Relaxed structures: Pm-3m LaMg(110) on R3m InSe(0001)

7 cells of LaMg(110) on 11 of InSe(0001), with [1-11] along [10-10]; the film is strained by +2.8% and −3.6% in the plane and −0.5% along its normal. The learned potential PET-MAD placed the film on the substrate, for up to three pairs of terminations. DFT then relaxed up to 6 Å on each side of the interface, with the rest of the substrate held and the rest of the film rigid, and the same atoms of each slab alone.

The interface (66 In, 35 La, 35 Mg and 66 Se atoms), relaxed in r2SCAN+rVV10:
202
Lattice="0 6.9663 0 -22.121 -3.4832 0 0 0 50.4" pbc="T T F"
Se -22.116 -3.477 7.396
Se -20.105 0.006 7.396
Se -16.083 0.006 7.396
Se -12.061 0.006 7.396
Se -8.039 0.006 7.396
Se -4.017 0.006 7.396
Se -18.094 3.489 7.396
Se -14.072 3.489 7.396
Se -10.05 3.489 7.396
Se -6.028 3.489 7.396
Se -2.006 3.489 7.396
In -22.116 -1.155 8.669
In -18.094 -1.155 8.669
In -14.072 -1.155 8.669
In -10.05 -1.155 8.669
In -20.105 2.328 8.669
In -16.083 2.328 8.669
In -12.061 2.328 8.669
In -8.039 2.328 8.669
In -4.017 2.328 8.669
In -6.028 5.812 8.669
In -2.006 5.812 8.669
In -18.099 -1.161 11.465
In -14.077 -1.161 11.465
In -10.055 -1.161 11.465
In -20.11 2.322 11.465
In -16.088 2.322 11.465
In -12.066 2.322 11.465
In -8.044 2.322 11.465
In -4.022 2.322 11.465
In 0 2.322 11.465
In -6.033 5.805 11.465
In -2.011 5.805 11.465
Se -20.11 0 12.735
Se -16.088 0 12.735
Se -12.066 0 12.735
Se -8.044 0 12.735
Se -4.022 0 12.735
Se 0 0 12.735
Se -18.099 3.483 12.735
Se -14.077 3.483 12.735
Se -10.055 3.483 12.735
Se -6.033 3.483 12.735
Se -2.011 3.483 12.735
Se -18.099 -1.161 15.839
Se -14.077 -1.161 15.839
Se -10.055 -1.161 15.839
Se -20.11 2.322 15.839
Se -16.088 2.322 15.839
Se -12.066 2.322 15.839
Se -8.044 2.322 15.839
Se -4.022 2.322 15.839
Se 0 2.322 15.839
Se -6.033 5.805 15.839
Se -2.011 5.805 15.839
In -20.11 -2.322 17.109
In -16.088 -2.322 17.109
In -18.099 1.161 17.109
In -14.077 1.161 17.109
In -10.055 1.161 17.109
In -6.033 1.161 17.109
In -2.011 1.161 17.109
In -12.066 4.644 17.109
In -8.044 4.644 17.109
In -4.022 4.644 17.109
In 0 4.644 17.109
In -20.11 -2.322 19.897
In -16.088 -2.322 19.897
In -18.099 1.161 19.897
In -14.077 1.161 19.897
In -10.055 1.161 19.897
In -6.033 1.161 19.897
In -2.011 1.161 19.897
In -12.066 4.644 19.897
In -8.044 4.644 19.897
In -4.022 4.644 19.897
In 0 4.644 19.897
Se -18.099 -1.161 21.168
Se -14.077 -1.161 21.168
Se -10.055 -1.161 21.168
Se -20.11 2.322 21.168
Se -16.088 2.322 21.168
Se -12.066 2.322 21.168
Se -8.044 2.322 21.168
Se -4.022 2.322 21.168
Se 0 2.322 21.168
Se -6.033 5.805 21.168
Se -2.011 5.805 21.168
Se -20.11 -2.322 24.272
Se -16.088 -2.322 24.272
Se -18.099 1.161 24.272
Se -14.077 1.161 24.272
Se -10.055 1.161 24.272
Se -6.033 1.161 24.272
Se -2.011 1.161 24.272
Se -12.066 4.644 24.272
Se -8.044 4.644 24.272
Se -4.022 4.644 24.272
Se 0 4.644 24.272
In -3.989 0.012 25.329
In -18.096 3.475 25.395
In -10.085 3.495 25.512
In -20.087 0.005 25.555
In -12.034 0.028 25.604
In -8.11 0.012 25.63
In -22.108 3.438 25.631
In -14.064 3.487 25.62
In -6.027 3.532 25.616
In -2.002 3.515 25.563
In -16.092 -0.003 25.716
In -13.608 1.477 27.682
Se -3.655 -0.229 27.901
In -6.17 5.455 27.982
In -13.027 -1.638 28.119
In -1.451 2.453 28.096
In -21.04 0.305 28.17
In -5.452 2.002 28.249
In -18.301 3.119 28.161
In -9.778 3.036 28.32
In -8.209 0.578 28.534
In -0.423 6.577 28.48
In -15.736 -0.25 28.762
Se -10.108 -1.297 29.44
Se -18.699 0.829 29.609
Se -20.114 -2.568 29.673
Se -12.24 2.81 29.698
Se -16.116 3.325 29.689
Se -3.383 3.454 29.751
Se -6.966 3.732 30.062
Se -5.343 0.405 30.813
La -2.318 0.833 30.91
La -17.665 -1.551 31.113
La -20.887 1.795 31.265
La -11.013 0.836 31.369
Se -0.334 2.87 31.541
La -7.822 -0.986 31.626
Se -12.903 -1.234 31.657
Mg -10.817 4.221 31.819
Mg -17.465 1.952 31.879
La -14.321 3.285 31.907
Mg -8.26 2.519 31.997
Mg -2.19 4.496 32.08
La -5.073 2.961 32.228
Mg -14.991 0.002 32.273
Mg -20.619 -2.111 32.364
Mg -4.58 -0.681 32.88
Mg -19 -0.151 34.297
Mg -0.397 6.481 34.322
Mg -16.129 -2.118 34.545
Mg -12.767 2.079 34.639
La -0.232 2.94 34.65
La -12.812 -1.312 34.699
Mg -9.611 -0.301 34.662
Mg -3.202 1.445 34.708
Mg -6.61 4.597 34.707
La -9.653 3.217 34.784
La -19.151 3.378 34.786
La -6.531 1.034 34.933
La -16.062 1.343 34.923
La -3.248 4.949 35.151
Mg -20.727 -2.016 37.61
La -17.567 -1.021 37.61
Mg -4.927 -0.523 37.61
Mg -14.407 -0.026 37.61
La -1.766 0.472 37.61
La -11.247 0.97 37.61
La -20.727 1.467 37.61
Mg -8.087 1.965 37.61
Mg -17.567 2.462 37.61
La -4.927 2.96 37.61
La -14.407 3.457 37.61
Mg -1.766 3.955 37.61
Mg -11.247 4.453 37.61
La -8.087 5.448 37.61
Mg -15.981 -2.26 40.413
La -12.825 -1.265 40.385
Mg -9.661 -0.269 40.413
Mg -19.141 0.228 40.413
La -6.504 0.726 40.385
La -15.985 1.223 40.385
Mg -3.34 1.721 40.413
Mg -12.821 2.219 40.413
La -0.184 2.716 40.385
La -9.664 3.214 40.385
La -19.145 3.711 40.385
Mg -6.5 4.209 40.413
La -3.344 5.204 40.385
Mg -0.18 6.199 40.413
Mg -20.729 -2.014 43.05
La -17.57 -1.021 43.086
Mg -4.928 -0.521 43.05
Mg -14.409 -0.023 43.05
La -1.769 0.472 43.086
La -11.25 0.969 43.086
La -20.73 1.467 43.086
Mg -8.088 1.967 43.05
Mg -17.569 2.465 43.05
La -4.929 2.959 43.086
La -14.41 3.457 43.086
Mg -1.768 3.958 43.05
Mg -11.249 4.455 43.05
La -8.089 5.447 43.086

The strained slab of Pm-3m LaMg(110) alone (35 La and 35 Mg atoms), relaxed in r2SCAN+rVV10:
70
Lattice="0 6.9663 0 -22.121 -3.4832 0 0 0 25.6" pbc="T T F"
Mg -20.724 -2.091 7.32
Mg -14.465 0.12 7.312
Mg -8.184 2.145 7.317
Mg -17.517 2.326 7.315
Mg -1.837 4.036 7.304
Mg -11.153 4.221 7.339
Mg -4.864 6.199 7.329
La -17.535 -1.162 7.415
La -1.814 0.549 7.406
La -11.195 0.734 7.393
La -20.727 1.393 7.382
La -4.9 2.723 7.386
La -14.433 3.591 7.38
La -8.143 5.623 7.38
La -12.849 -1.327 10.041
La -6.528 0.673 10.036
Mg -12.847 2.153 9.983
Mg -6.547 4.156 9.971
Mg -0.234 6.155 10.036
Mg -16.015 -2.331 10.132
Mg -19.149 0.124 10.059
La -16.007 1.161 10.106
Mg -3.358 1.616 10.142
La -0.21 2.673 10.051
La -9.689 3.126 10.135
La -19.166 3.612 10.065
La -3.37 5.1 10.114
Mg -9.685 -0.363 10.153
Mg -20.745 -2.081 12.831
La -17.585 -1.086 12.831
Mg -4.945 -0.588 12.831
Mg -14.425 -0.091 12.831
La -1.785 0.407 12.831
La -11.265 0.905 12.831
La -20.745 1.402 12.831
Mg -8.105 1.9 12.831
Mg -17.585 2.397 12.831
La -4.945 2.895 12.831
La -14.425 3.393 12.831
Mg -1.785 3.89 12.831
Mg -11.265 4.388 12.831
La -8.105 5.383 12.831
Mg -15.999 -2.324 15.633
La -12.842 -1.33 15.605
Mg -9.678 -0.334 15.633
Mg -19.159 0.164 15.633
La -6.522 0.661 15.605
La -16.003 1.158 15.605
Mg -3.358 1.656 15.633
Mg -12.839 2.154 15.633
La -0.202 2.651 15.605
La -9.682 3.149 15.605
La -19.163 3.646 15.605
Mg -6.518 4.144 15.633
La -3.362 5.139 15.605
Mg -0.198 6.135 15.633
Mg -20.747 -2.078 18.271
La -17.588 -1.086 18.306
Mg -4.946 -0.586 18.271
Mg -14.427 -0.088 18.271
La -1.787 0.407 18.306
La -11.268 0.904 18.306
La -20.748 1.402 18.306
Mg -8.107 1.902 18.271
Mg -17.587 2.4 18.271
La -4.947 2.895 18.306
La -14.428 3.392 18.306
Mg -1.786 3.893 18.271
Mg -11.267 4.39 18.271
La -8.107 5.383 18.306
